Relaxed surfaces of LiTlBr4 (P21/c)

Miller indices refer to the conventional cell with roughly a = 7.6 Å, b = 6.8 Å, c = 13.8 Å, beta = 92.8°. A slab's termination, or an adsorbate's site, needn't be the most stable one. Unless it was free, the lattice is the bulk crystal's, which may come from another functional.

A (010) slab (32 Br, 8 Li and 8 Tl atoms), relaxed in r2SCAN+rVV10 with the first 22 atoms held:
48
Lattice="7.7222 0 0 -0.6891 13.7856 0 0 0 28.7114" pbc="T T F"
Tl 2.416 1.449 11.517
Br 4.523 2.888 11.465
Br 2.206 5.953 11.533
Br 5.721 12.999 11.557
Li 0.404 12.035 12.602
Li 6.629 1.751 12.786
Br 1.312 0.786 13.831
Br 7.083 4.252 13.847
Br 4.827 7.833 13.855
Br 2.51 10.897 13.922
Tl 4.617 12.337 13.871
Br 2.854 4.005 14.789
Tl 4.961 5.444 14.841
Br 5.171 0.94 14.857
Br 0.968 7.679 14.881
Br 6.738 11.145 14.864
Li 6.284 8.643 15.926
Li 0.749 5.142 16.109
Br 6.066 6.107 17.154
Tl 2.072 8.342 17.194
Br 4.179 9.781 17.246
Br 1.862 12.845 17.178
Br 7.081 4.215 7.207
Br 4.778 7.815 7.373
Br 2.872 4.002 8.059
Tl 5.023 5.372 8.237
Br 0.895 7.728 8.258
Li 0.783 5.127 9.349
Li 6.222 8.394 9.518
Br 0.309 2.637 10.514
Tl 2.079 8.332 10.539
Br 1.871 12.853 10.52
Br 6.08 6.019 10.594
Br 4.156 9.821 10.565
Br -0.058 9.564 11.495
Br 0.286 2.671 17.216
Br 4.501 2.928 18.147
Br 5.736 12.912 18.117
Tl 2.423 1.439 18.172
Br 2.216 5.96 18.191
Br -0.036 9.53 18.197
Li 6.566 1.501 19.194
Li 0.438 12.02 19.362
Br 1.24 0.835 20.454
Tl 4.679 12.265 20.474
Br 2.527 10.895 20.652
Br 5.123 0.922 21.338
Br 6.737 11.108 21.504

A (010) slab (32 Br, 8 Li and 8 Tl atoms), relaxed in r2SCAN+rVV10:
48
Lattice="7.7222 0 0 -0.6891 13.7856 0 0 0 27.5111" pbc="T T F"
Br 5.797 13.769 6.168
Li 6.295 1.895 7.734
Br 2.708 11.048 7.883
Br 6.98 4.278 8.082
Tl 4.793 12.42 8.227
Br 4.757 7.844 8.299
Br 2.868 4.057 9.037
Br 0.906 7.715 9.239
Br 6.877 11.203 9.185
Tl 4.958 5.495 9.352
Br 5.063 0.865 9.588
Li 6.283 8.886 10.181
Li 0.824 5.14 10.486
Br 0.342 2.637 11.492
Tl 2.041 8.401 11.522
Br 6.159 6.014 11.599
Br 4.148 9.835 11.584
Br 1.797 12.8 11.594
Tl 2.439 1.416 12.534
Br 2.287 5.999 12.492
Br 4.495 2.932 12.559
Br -0.083 9.516 12.595
Br 5.722 12.969 12.66
Li 0.377 12.024 13.695
Li 6.656 1.762 13.816
Br 1.311 0.816 14.851
Br 7.116 4.269 14.916
Br 4.746 7.787 15.019
Br 2.539 10.854 14.953
Tl 4.594 12.37 14.977
Br 5.236 0.985 15.917
Br 2.885 3.95 15.927
Br 0.874 7.771 15.912
Tl 4.992 5.385 15.989
Br 6.692 11.149 16.019
Li 6.209 8.646 17.025
Li 0.75 4.899 17.33
Br 1.97 12.92 17.924
Tl 2.075 8.29 18.159
Br 0.156 2.582 18.326
Br 6.127 6.071 18.272
Br 4.166 9.729 18.474
Br 2.276 5.942 19.212
Tl 2.24 1.366 19.284
Br 0.053 9.508 19.43
Br 4.326 2.737 19.628
Li 0.738 11.891 19.777
Br 1.237 0.017 21.343

A (110) slab (48 Br, 12 Li and 12 Tl atoms), relaxed in r2SCAN+rVV10 with the first 26 atoms held:
72
Lattice="10.1892 0 0 -0.5222 13.793 0 0 0 29.4653" pbc="T T F"
Br 6.398 2.903 11.81
Br 1.475 7.682 12.235
Br 3.269 10.89 12.62
Li 0.508 5.121 12.94
Br 7.246 12.981 12.99
Br 2.965 3.972 13.276
Br 9.66 2.604 13.367
Br 5.069 7.78 13.979
Tl 4.9 12.285 14.001
Li 7.132 1.688 14.146
Br 8.736 9.476 14.137
Br 4.676 0.858 14.738
Tl 4.528 5.365 14.736
Tl 0.802 8.264 14.729
Br 0.654 12.77 14.727
Br 6.784 4.153 15.328
Li 8.387 11.94 15.319
Tl 0.431 1.344 15.464
Br 0.261 5.849 15.486
Br 5.859 11.024 16.098
Br 2.366 9.657 16.189
Br 8.274 0.648 16.475
Li 4.823 8.507 16.525
Br 2.061 2.739 16.846
Br 3.855 5.946 17.23
Br 9.122 10.726 17.655
Br 5.785 7.401 7.249
Br 7.744 11.035 7.365
Br 1.341 13.206 8.001
Br 7.504 4.025 8.183
Br 3.888 2.826 8.306
Li 5.198 5.129 8.383
Br 9.469 7.895 8.906
Tl 9.16 12.381 8.946
Br 2.87 9.718 8.983
Li 1.258 1.669 9.411
Tl 5.048 8.44 9.542
Br 5.017 12.932 9.593
Tl 8.914 5.52 9.727
Br 8.993 0.962 9.762
Br 0.981 4.246 10.21
Li 2.558 12.032 10.218
Tl 4.825 1.481 10.39
Br 4.572 6.082 10.614
Br 6.68 9.773 11.028
Br 0.004 11.197 11.06
Li 9.166 8.726 11.435
Br 2.514 0.786 11.494
Br 8.224 6.08 12.197
Br 7.296 7.549 17.269
Li 6.353 4.902 18.03
Br 2.816 12.842 17.972
Br 5.326 2.432 18.405
Br 8.839 3.856 18.437
Br 0.759 7.546 18.851
Tl 0.505 12.148 19.075
Li 2.772 1.597 19.247
Br 4.349 9.383 19.255
Tl 6.606 8.109 19.739
Br 6.526 12.667 19.704
Br 0.313 0.697 19.873
Tl 0.282 5.188 19.923
Li 4.073 11.96 20.054
Tl 6.36 1.248 20.519
Br 2.461 3.911 20.482
Br 6.05 5.734 20.559
Li 0.132 8.5 21.083
Br 1.442 10.803 21.159
Br 8.015 9.603 21.282
Br 3.989 0.422 21.464
Br 7.776 2.594 22.1
Br 9.735 6.228 22.217

A (011) slab (32 Br, 8 Li and 8 Tl atoms), relaxed in r2SCAN+rVV10 with the first 14 atoms held:
48
Lattice="7.7222 0 0 -0.6891 15.3046 0 0 0 26.591" pbc="T T F"
Li 6.629 2.981 11.145
Br 1.312 1.658 11.667
Br 2.206 7.31 11.842
Tl 2.072 9.89 11.991
Br 5.171 1.351 12.658
Br 4.179 11.164 12.663
Br 7.083 4.773 13.188
Br -0.049 10.532 13.403
Br 2.854 4.141 13.928
Br 1.862 13.954 13.933
Tl 4.961 5.415 14.6
Br 4.827 7.995 14.749
Br 5.721 13.647 14.924
Li 0.404 12.324 15.446
Br 7.074 7.585 7.193
Br 2.869 7.054 7.87
Br 2.524 1.472 7.96
Tl 5.02 8.221 8.621
Br 4.778 10.804 8.803
Br 6.428 1.171 8.911
Br 0.293 4.743 9.472
Li 0.77 7.511 9.523
Br 0.931 10.301 9.635
Li 0.414 15.293 9.69
Tl 2.407 3.254 9.836
Br 2.509 13.608 10.085
Br 4.536 4.545 10.379
Tl 4.6 14.93 10.729
Br 6.083 7.853 11.02
Li 6.259 10.619 10.979
Br 6.732 13.414 11.035
Br 0.301 1.891 15.556
Li 0.774 4.686 15.612
Br 0.95 7.451 15.571
Tl 2.433 0.375 15.862
Br 2.497 10.76 16.212
Br 4.524 1.697 16.506
Tl 4.626 12.05 16.755
Li 6.619 0.011 16.901
Br 6.102 5.004 16.956
Li 6.263 7.793 17.068
Br 6.74 10.562 17.119
Br 0.605 14.133 17.68
Br 2.255 4.501 17.788
Tl 2.013 7.084 17.97
Br 4.509 13.832 18.631
Br 4.164 8.251 18.721
Br -0.041 7.719 19.398

A (100) slab (32 Br, 8 Li and 8 Tl atoms), relaxed in r2SCAN+rVV10:
48
Lattice="6.6473 0 0 0 13.8028 0 0 0 28.972" pbc="T T F"
Br 2.317 3.601 7.16
Br 1.006 10.503 7.16
Br 5.722 6.014 8.111
Br 4.249 12.915 8.111
Li 3.039 1.417 8.339
Li 0.285 8.319 8.339
Tl 1.307 5.051 9.082
Tl 2.016 11.953 9.082
Br 0.889 0.511 9.273
Br 2.434 7.412 9.273
Br 4.576 2.701 9.904
Br 5.395 9.603 9.904
Br 1.239 3.848 11.355
Br 2.084 10.749 11.355
Tl 4.587 1.302 12.057
Br 4.467 5.798 12.056
Tl 5.384 8.203 12.057
Br 5.504 12.699 12.056
Br 2.223 0.737 13.114
Br 1.1 7.638 13.114
Li 6.625 5.108 13.434
Li 3.346 12.01 13.434
Br 5.559 2.629 14.096
Br 4.412 9.53 14.096
Br 2.235 4.273 14.876
Br 1.089 11.174 14.876
Li 3.301 1.793 15.538
Li 0.023 8.694 15.538
Br 5.547 6.165 15.858
Br 4.424 13.066 15.858
Br 1.144 1.104 16.916
Tl 1.263 5.6 16.915
Br 2.18 8.005 16.916
Tl 2.06 12.501 16.915
Br 4.563 3.054 17.617
Br 5.408 9.955 17.617
Br 1.252 4.2 19.068
Br 2.071 11.101 19.068
Br 4.213 6.39 19.699
Br 5.758 13.292 19.699
Tl 4.631 1.85 19.89
Tl 5.34 8.752 19.89
Li 6.362 5.484 20.633
Li 3.609 12.386 20.633
Br 2.398 0.887 20.861
Br 0.925 7.789 20.861
Br 5.641 3.3 21.812
Br 4.33 10.201 21.812

A (001) slab (16 Br, 4 Li and 4 Tl atoms), relaxed in r2SCAN+rVV10 with the first 8 atoms held:
24
Lattice="7.7222 0 0 0 6.6473 0 0 0 27.0691" pbc="T T F"
Tl 2.416 4.501 11.537
Li 6.629 3.232 11.839
Br 0.295 5.494 12.729
Br 4.523 4.552 12.976
Br 2.854 1.228 14.093
Br 7.083 2.17 14.34
Li 0.749 6.556 15.23
Tl 4.961 1.177 15.532
Br 3.281 2.088 7.155
Br 7.476 1.236 7.341
Li 1.17 3.115 8.521
Tl 5.395 2.143 8.603
Br 2.532 5.385 9.109
Br 6.453 4.471 9.287
Br 5.148 1.18 11
Br 1.301 2.146 10.96
Br 2.229 4.503 16.069
Br 6.076 5.469 16.109
Br 0.924 1.147 17.782
Br 4.846 2.061 17.96
Tl 1.983 5.467 18.466
Li 6.207 6.439 18.548
Br 7.624 4.56 19.728
Br 4.097 5.411 19.914

A (012) slab (48 Br, 12 Li and 12 Tl atoms), relaxed in r2SCAN+rVV10 with the first 26 atoms held:
72
Lattice="7.7222 0 0 -0.6891 19.1518 0 0 0 29.2993" pbc="T T F"
Br 0.968 10.931 11.985
Br 1.862 17.669 12.44
Br 6.066 8.221 12.53
Br 2.206 7.398 13.161
Br 5.721 17.068 13.286
Li 6.284 10.9 13.406
Li 0.404 15.648 13.368
Br 2.51 13.913 13.529
Br 7.083 4.567 13.647
Tl 2.072 9.802 14.11
Br 2.854 3.735 14.153
Br 6.738 13.437 14.379
Tl 4.617 14.985 14.491
Tl 1.727 18.705 14.808
Br 0.295 1.1 14.921
Br 4.179 10.802 15.146
Tl 4.961 4.736 15.189
Br -0.049 9.97 15.652
Br 4.523 0.624 15.77
Li 0.749 3.638 15.893
Li 5.94 18.041 15.931
Br 0.623 16.621 16.014
Br 4.827 7.14 16.138
Br 0.968 6.316 16.77
Br 4.482 16.02 16.859
Br 6.066 3.607 17.314
Br 0.577 15.528 7.302
Br 2.533 3.12 7.752
Br 2.395 11.838 8.316
Br 6.423 2.538 8.477
Br 2.469 18.59 8.565
Br 7.055 9.218 8.833
Li 1.087 1.2 8.896
Tl 1.962 14.19 9.108
Li 6.418 15.643 9.06
Br 2.885 8.327 9.337
Br 6.67 18.157 9.568
Tl 5.182 0.531 9.666
Tl 2.372 4.238 10.093
Br 0.253 5.748 10.115
Br 4.031 15.441 10.087
Tl 4.991 9.355 10.381
Br -0.006 14.459 10.901
Br 4.531 5.259 10.974
Li 0.74 8.372 11.03
Li 6.597 3.538 11.181
Br 1.278 2.135 11.319
Br 4.8 11.74 11.398
Br 5.11 1.493 12.056
Br 1.923 13.044 17.243
Br 2.234 2.798 17.901
Br 5.755 12.402 17.981
Li 0.436 11 18.119
Li 6.293 6.165 18.269
Br 2.503 9.278 18.325
Br 7.039 0.079 18.399
Tl 2.042 5.182 18.918
Br 6.78 8.789 19.185
Tl 4.661 10.299 19.206
Br 2.313 18.248 19.212
Tl 1.851 14.007 19.633
Br -0.326 15.532 19.732
Br 4.148 6.211 19.962
Tl 5.071 0.348 20.191
Li -0.074 18.046 20.24
Li 5.947 13.338 20.403
Br -0.022 5.32 20.466
Br 3.876 15.1 20.735
Br 0.61 12 20.823
Br 4.638 2.699 20.984
Br 4.501 11.418 21.547
Br 5.767 18.161 21.997

A (13-3) slab (96 Br, 24 Li and 24 Tl atoms), relaxed in r2SCAN+rVV10 with the first 72 atoms held:
144
Lattice="15.3201 0 0 3.9263 23.7796 0 0 0 29.9591" pbc="T T F"
Br 3.341 3.467 12.935
Br 6.883 11.947 12.885
Li 14.266 17.783 12.935
Br 12.407 0.464 12.96
Br 9.427 6.28 13.047
Br 6.095 8.41 13.04
Br 15.688 9.286 13.035
Br 12.356 11.416 13.027
Tl 5.705 14.209 12.99
Br 12.836 15.383 13.019
Br 3.879 18.154 13.004
Tl 10.975 19.311 12.963
Br 9.753 21.552 12.978
Li 19.024 23.654 12.978
Br 8.947 2.313 13.055
Tl 0.758 3.487 13.084
Br 3.122 14.228 13.139
Br 9.377 17.231 13.115
Li 6.685 17.821 13.096
Br 15.957 19.924 13.096
Tl 14.734 22.164 13.111
Br 6.51 23.321 13.07
Li 11.444 23.693 13.139
Br 14.9 5.749 13.19
Br 6.536 4.481 14.827
Tl 5.358 6.743 14.933
Li 13.918 10.317 14.877
Br 3.532 10.688 14.947
Tl 10.628 11.845 14.906
Br 9.405 14.086 14.921
Li 3.357 16.189 14.921
Br 15.986 16.778 14.902
Br 6.92 19.781 14.877
Br 5.748 0.944 14.982
Br 15.341 1.82 14.977
Br 12.009 3.95 14.97
Br 12.489 7.917 14.962
Li 6.338 10.355 15.038
Br 15.61 12.458 15.039
Br 6.163 15.856 15.012
Br 12.526 18.626 14.997
Tl 4.337 19.801 15.027
Br 13.006 22.594 14.989
Br 2.774 6.763 15.082
Br 9.029 9.765 15.057
Tl 14.387 14.698 15.054
Li 11.097 16.227 15.082
Br 18.479 22.062 15.132
Li 13.571 2.851 16.82
Tl 10.281 4.38 16.848
Br 15.638 9.312 16.845
Br 6.573 12.315 16.82
Br 10.115 20.795 16.77
Br 12.142 0.451 16.904
Br 3.185 3.222 16.889
Br 9.058 6.62 16.863
Li 3.01 8.723 16.863
Br 12.179 11.161 16.94
Br 12.659 15.128 16.932
Br 9.327 17.258 16.924
Br 3.6 18.134 16.92
Br 15.588 20.264 16.912
Tl 8.937 23.057 16.875
Br 8.682 2.299 17
Li 5.991 2.889 16.981
Br 15.262 4.992 16.981
Tl 14.04 7.232 16.996
Br 5.815 8.39 16.955
Li 10.749 8.761 17.024
Tl 3.989 12.335 16.969
Br 6.353 23.076 17.024
Br 2.811 14.597 17.074
Br 3.355 7.125 7.312
Br 9.822 10.075 7.46
Br 3.598 3.11 8.91
Br 6.835 12.838 9.037
Tl 2.551 5.435 9.1
Br 6.83 23.334 9.137
Br 9.172 2.517 9.168
Br 9.603 6.443 9.151
Br 6.248 8.5 9.15
Br 15.998 9.294 9.175
Tl 7.879 10.569 9.153
Br 15.284 5.379 9.286
Li 10.772 8.742 9.384
Li 3.443 8.816 9.406
Br 6.194 5.234 10.95
Br 12.748 7.911 10.882
Br 3.729 10.934 10.918
Br 7.159 19.409 10.879
Tl 7.393 2.986 10.995
Li 15.533 7.369 11.039
Tl 6.075 21.719 11.011
Br 13.254 22.863 11.044
Li 3.05 1.485 11.054
Br 15.598 1.826 11.076
Br 12.403 3.585 11.068
Br 15.188 13.163 11.086
Br 6.45 15.871 11.145
Br 12.73 18.884 11.09
Br 5.809 0.917 11.156
Li 10.595 1.544 11.208
Tl 11.169 5.812 11.207
Br 2.971 6.972 11.231
Li 7.824 7.399 11.182
Tl 16.471 11.001 11.179
Br 18.799 21.69 11.211
Br 9.287 9.728 11.26
Br 6.216 4.854 18.748
Br 15.728 16.816 18.699
Br 6.724 19.572 18.728
Li 10.494 1.22 18.751
Br 15.28 1.847 18.803
Br 3.244 10.672 18.814
Tl 8.544 15.543 18.78
Li 17.191 19.145 18.778
Tl 13.846 20.731 18.752
Br 5.491 0.938 18.883
Li 2.718 1.279 18.905
Br 11.761 3.68 18.915
Tl 3.62 4.824 18.948
Br 12.285 7.66 18.869
Br 9.827 13.381 18.874
Li 9.482 19.174 18.92
Br 12.612 22.959 18.891
Br 5.965 15.609 19.041
Br 18.821 21.309 19.009
Tl 17.622 23.558 18.964
Br 2.535 7.134 19.08
Br 12.267 18.632 19.077
Li 6.252 17.727 20.553
Li 14.243 17.802 20.576
Br 9.731 21.165 20.673
Br 11.917 0.247 20.791
Br 2.865 3.21 20.822
Tl 17.135 15.974 20.806
Br 9.017 17.249 20.784
Br 3.447 18.044 20.809
Br 15.412 20.101 20.808
Br 2.859 13.705 20.922
Tl 7.144 21.109 20.859
Br 6.097 23.433 21.05
Br 15.193 16.469 22.5
Br 6.34 19.418 22.647

A (10-2) slab (48 Br, 12 Li and 12 Tl atoms), relaxed in r2SCAN+rVV10 with the first 24 atoms held:
72
Lattice="6.6473 0 0 0 20.1932 0 0 0 29.8008" pbc="T T F"
Br 4.484 5.676 12.472
Br 5.487 15.773 12.472
Li 6.556 4.058 12.875
Li 3.415 14.154 12.875
Br 2.17 2.435 13.172
Br 1.153 12.532 13.172
Br 5.419 9.731 13.923
Br 4.552 19.827 13.923
Tl 5.47 7.209 14.31
Tl 4.501 17.305 14.31
Br 1.137 5.949 14.579
Br 2.187 16.046 14.579
Br 5.511 2.958 15.222
Br 4.46 13.055 15.222
Tl 1.177 1.699 15.491
Tl 2.147 11.796 15.491
Br 2.095 9.273 15.878
Br 1.228 19.37 15.878
Br 4.477 6.472 16.628
Br 5.494 16.569 16.628
Li 0.092 4.85 16.926
Li 3.232 14.947 16.926
Br 2.163 3.232 17.329
Br 1.161 13.328 17.329
Br 5.376 1.144 7.212
Br 4.595 11.241 7.212
Br 1.796 8.09 7.716
Br 1.527 18.186 7.716
Li 6.521 9.781 8.078
Li 3.45 19.878 8.078
Br 4.5 5.263 8.418
Br 5.471 15.359 8.418
Tl 4.521 2.824 9.032
Tl 5.45 12.921 9.032
Br 2.193 1.546 9.379
Br 1.131 11.643 9.379
Tl 1.141 7.354 10.133
Br 5.419 8.595 10.083
Tl 2.183 17.45 10.133
Br 4.552 18.692 10.083
Br 1.217 4.84 10.56
Br 2.107 14.936 10.56
Br 5.503 2.038 11.339
Br 4.468 12.135 11.339
Li 3.246 0.397 11.689
Li 0.078 10.494 11.689
Br 2.143 8.854 11.997
Br 1.181 18.95 11.997
Br 4.504 0.054 17.804
Br 5.467 10.151 17.804
Li 3.402 8.51 18.112
Li 6.569 18.607 18.112
Br 1.144 6.87 18.462
Br 2.179 16.966 18.462
Br 5.43 4.068 19.241
Br 4.541 14.165 19.241
Br 1.228 0.312 19.717
Tl 5.507 1.554 19.668
Br 2.096 10.409 19.717
Tl 4.464 11.65 19.668
Br 4.455 7.362 20.422
Br 5.516 17.458 20.422
Tl 2.127 6.083 20.769
Tl 1.197 16.18 20.769
Br 2.147 3.645 21.383
Br 1.177 13.742 21.383
Li 3.197 9.223 21.723
Li 0.127 19.32 21.723
Br 4.851 0.818 22.084
Br 5.12 10.914 22.084
Br 1.272 7.764 22.589
Br 2.052 17.86 22.589

A (111) slab (48 Br, 12 Li and 12 Tl atoms), relaxed in r2SCAN+rVV10:
72
Lattice="10.1892 0 0 -6.3748 14.8376 0 0 0 29.1874" pbc="T T F"
Br -1.866 6.211 7.039
Br -0.292 2.277 7.069
Br 1.779 7.084 7.502
Br 0.011 10.636 7.831
Li 7.957 1.146 8.103
Li -0.475 8.12 8.069
Tl -1.17 4.253 8.591
Br 1.908 13.808 9.224
Br 6.844 2.975 9.343
Tl 3.209 7.938 9.467
Br 3.669 10.479 9.517
Br 5.379 6.553 9.59
Br -2.972 12.141 10.195
Br 1.865 0.81 10.322
Tl -0.81 10.733 10.332
Br 0.561 4.771 10.407
Br -1.268 8.16 10.476
Tl 3.391 14.641 11.184
Br 3.81 3.922 11.821
Br 5.552 0.106 11.867
Br 2.358 7.658 11.952
Li 3.255 10.268 12.146
Li 1.283 2.811 12.233
Br 0.844 11.493 12.156
Li -3.241 13.899 12.161
Br 7.343 5.214 12.283
Li 4.923 6.475 12.266
Br 8.994 1.827 12.574
Br 5.806 9.134 12.553
Br 4.33 12.755 12.7
Tl 4.772 2.055 13.391
Br -2.545 11.98 13.971
Br 2.443 1.012 14.095
Tl -1.278 6.062 14.114
Br 0.971 4.71 14.213
Br -0.771 8.589 14.282
Br 4.586 6.249 14.906
Br 2.843 10.128 14.974
Tl 5.092 8.775 15.074
Br 1.372 13.826 15.092
Br 6.359 2.858 15.217
Tl -0.957 12.783 15.796
Br -0.516 2.083 16.487
Br -1.992 5.703 16.634
Br -5.179 13.011 16.614
Li -1.108 8.363 16.921
Br -3.529 9.624 16.904
Li 7.055 0.939 17.026
Br 2.97 3.345 17.032
Li 0.559 4.57 17.041
Li 2.532 12.027 16.955
Br 1.456 7.18 17.235
Br -1.738 14.732 17.32
Br 0.004 10.915 17.367
Tl 0.424 0.196 18.003
Br 5.083 6.677 18.712
Br 3.254 10.067 18.78
Tl 4.625 4.105 18.855
Br 1.949 14.028 18.866
Br 6.786 2.697 18.993
Br -1.565 8.284 19.598
Br 0.146 4.359 19.67
Tl 0.605 6.9 19.72
Br -3.029 11.862 19.845
Br 1.906 1.029 19.964
Tl 4.984 10.585 20.597
Li 4.29 6.717 21.118
Li -4.143 13.691 21.085
Br 3.803 4.201 21.356
Br 2.035 7.754 21.685
Br 5.68 8.626 22.148
Br 4.107 12.56 22.118

A (10-3) slab (64 Br, 16 Li and 16 Tl atoms), relaxed in r2SCAN+rVV10 with the first 48 atoms held:
96
Lattice="6.6473 0 0 0 26.3683 0 0 0 32.8007" pbc="T T F"
Tl 5.47 6.127 13.344
Br 1.153 11.571 13.294
Li 3.415 13.22 13.327
Br 5.487 14.886 13.256
Br 1.228 24.312 13.275
Tl 1.177 0.493 13.401
Br 5.511 1.78 13.388
Br 1.137 4.84 13.357
Li 3.232 19.769 13.418
Br 5.419 8.676 13.47
Br 1.161 18.102 13.489
Br 5.494 21.418 13.45
Br 2.095 7.837 15.294
Br 2.17 21.463 15.313
Li 6.556 23.112 15.346
Br 4.484 24.778 15.275
Li 0.092 3.293 15.436
Tl 2.147 10.385 15.419
Br 4.46 11.673 15.407
Br 2.187 14.732 15.375
Tl 4.501 16.02 15.363
Br 2.163 1.627 15.508
Br 4.477 4.942 15.469
Br 4.552 18.569 15.488
Br 1.153 4.988 17.332
Br 5.487 8.303 17.293
Br 1.228 17.73 17.313
Li 3.415 6.637 17.364
Tl 1.177 20.278 17.438
Br 5.511 21.566 17.426
Br 1.137 24.625 17.394
Tl 5.47 25.913 17.382
Br 5.419 2.093 17.507
Br 1.161 11.52 17.526
Li 3.232 13.186 17.455
Br 5.494 14.835 17.488
Br 2.095 1.254 19.331
Br 4.484 18.196 19.312
Br 4.46 5.09 19.444
Br 2.187 8.149 19.412
Tl 4.501 9.437 19.4
Br 2.17 14.88 19.35
Li 6.556 16.529 19.383
Tl 2.147 3.803 19.456
Br 4.552 11.986 19.525
Br 2.163 21.412 19.545
Li 0.092 23.079 19.474
Br 4.477 24.728 19.506
Br 1.842 8.262 7.12
Br 4.615 11.44 7.198
Li 6.538 9.841 7.776
Br 1.456 18.179 9.13
Br 1.186 4.513 9.165
Br 5.46 15.259 9.188
Br 5.356 21.32 9.207
Tl 1.142 7.059 9.331
Tl 5.453 12.749 9.309
Br 1.131 11.418 9.415
Br 5.412 8.26 9.482
Li 3.404 19.754 9.78
Br 2.021 1.612 11.196
Br 2.097 14.441 11.228
Br 4.542 25.138 11.217
Br 4.513 4.905 11.265
Tl 4.541 22.631 11.324
Br 2.143 8.164 11.445
Li 0.085 9.868 11.446
Br 4.465 11.528 11.416
Tl 2.126 16.991 11.356
Br 2.186 21.341 11.419
Li 0.098 3.372 11.47
Br 4.513 18.197 11.512
Li 3.422 6.558 21.33
Br 1.189 18.102 21.289
Li 3.409 0.062 21.355
Br 5.467 1.766 21.356
Br 5.509 14.957 21.382
Tl 5.449 19.307 21.444
Br 1.141 24.77 21.385
Br 1.189 5.025 21.535
Tl 1.217 13.668 21.477
Br 5.344 8.318 21.604
Br 1.218 11.16 21.583
Br 5.42 21.857 21.573
Li 0.081 16.544 23.021
Br 2.088 1.67 23.319
Br 4.455 24.88 23.386
Tl 4.465 2.871 23.47
Tl 2.129 23.549 23.491
Br 4.51 5.417 23.636
Br 2.032 14.978 23.594
Br 2.136 21.04 23.613
Br 4.78 18.119 23.67
Li 3.215 0.089 25.024
Br 1.292 24.858 25.603
Br 5.165 1.668 25.681

A (101) slab (32 Br, 8 Li and 8 Tl atoms), relaxed in r2SCAN+rVV10:
48
Lattice="6.6473 0 0 0 16.1491 0 0 0 30.8369" pbc="T T F"
Li 6.517 3.989 8.187
Br 5.405 6.153 8.479
Br 5.616 1.757 8.758
Br 2.268 3.737 8.786
Br 2.369 15.585 8.958
Tl 1.311 1.578 9.973
Tl 5.383 6.091 11.102
Li 3.144 14.398 11.11
Br 4.611 0.162 11.877
Br 4.523 3.852 12.043
Br 4.405 8.244 12.049
Br 1.01 9.987 12.016
Br 4.349 12.338 11.993
Br 1.178 5.998 12.084
Br 1.015 14.219 12.424
Br 1.307 1.853 12.518
Tl 2.082 11.968 13.274
Li 0.002 3.975 13.657
Li 6.646 8.243 13.736
Tl 4.598 16.1 14.438
Br 5.415 10.259 14.994
Br 5.572 6.049 15.169
Br 2.264 3.933 15.33
Br 2.192 8.216 15.258
Br 5.587 2.131 15.506
Br 5.516 13.997 15.579
Br 2.248 0.014 15.668
Br 2.091 11.954 15.843
Tl 1.274 6.112 16.398
Li 3.322 13.97 17.101
Li 3.325 2.089 17.18
Tl 5.406 10.245 17.563
Br 4.631 4.211 18.319
Br 4.338 7.994 18.413
Br 4.502 0.065 18.753
Br 1.2 2.212 18.794
Br 1.026 9.875 18.844
Br 4.334 12.225 18.821
Br 1.082 13.968 18.787
Br 1.287 5.901 18.96
Li 6.468 7.815 19.727
Tl 2.059 16.122 19.735
Tl 4.635 4.486 20.863
Br 5.692 6.628 21.879
Br 5.592 2.326 22.051
Br 2.293 4.306 22.079
Br 2.082 16.059 22.358
Li 3.193 2.074 22.65

A (11-1) slab (48 Br, 12 Li and 12 Tl atoms), relaxed in r2SCAN+rVV10 with the first 44 atoms held:
72
Lattice="10.1892 0 0 -4.8589 14.5292 0 0 0 33.1638" pbc="T T F"
Tl 4.528 5.906 12.307
Br 0.261 6.62 12.843
Br 2.909 14.036 12.811
Li 4.823 9.474 12.896
Li 7.132 2.253 13.028
Br -1.068 11.946 13.187
Br 6.784 4.974 13.283
Br 4.676 1.68 13.871
Br -2.862 8.804 13.938
Tl 0.563 13.734 14
Tl 0.431 2.386 14.384
Br 3.855 7.316 14.445
Br -3.683 14.44 14.512
Br 4.399 11.146 15.101
Br 2.061 4.174 15.196
Li 4.051 13.867 15.356
Li 6.36 6.646 15.488
Br 0.733 9.5 15.541
Br 8.274 2.084 15.573
Tl 6.655 10.214 16.076
Br -1.372 5.685 16.201
Br 1.522 13.278 16.404
Br 5.324 4.433 16.76
Br -1.971 12.026 16.963
Tl 0.191 7.497 17.088
Br 3.431 1.098 17.591
Br 6.114 8.211 17.623
Li 0.486 11.065 17.676
Li 2.796 3.844 17.808
Br 4.785 13.537 17.967
Br 2.447 6.565 18.063
Br 0.34 3.271 18.651
Br 2.991 10.395 18.719
Tl 1.085 0.796 18.78
Tl 6.283 3.977 19.164
Br -0.481 8.907 19.225
Br 7.029 1.502 19.293
Br 0.063 12.737 19.881
Br 7.914 5.765 19.976
Li 4.573 0.929 20.136
Li 2.024 8.237 20.268
Br -3.604 11.091 20.321
Br 3.937 3.675 20.353
Tl 2.318 11.805 20.856
Br 4.151 1.79 7.043
Tl 4.854 0.876 9.285
Br 1.413 6.879 9.252
Br 1.091 13.008 9.39
Br -1.422 9.782 10.243
Br 6.534 2.51 10.428
Li -0.977 12.339 10.628
Br 2.746 0.147 10.708
Br 5.141 7.899 10.769
Li 0.816 5.024 11.002
Tl 0.709 8.56 11.125
Br 3.104 3.987 11.389
Br -0.431 2.845 11.935
Br 2.371 10.335 12.014
Br 4.475 7.376 21.15
Br 1.946 0.337 21.229
Br 3.742 13.724 21.775
Tl 6.137 9.151 22.039
Li -4.159 12.687 22.162
Br 1.705 9.812 22.395
Br 8.959 3.035 22.456
Li 7.823 5.373 22.536
Br 5.171 0.672 22.736
Br -1.921 7.929 22.921
Br 5.755 4.704 23.774
Tl 6.852 2.306 23.879
Br 5.433 10.832 23.912
Br 7.554 1.392 26.121
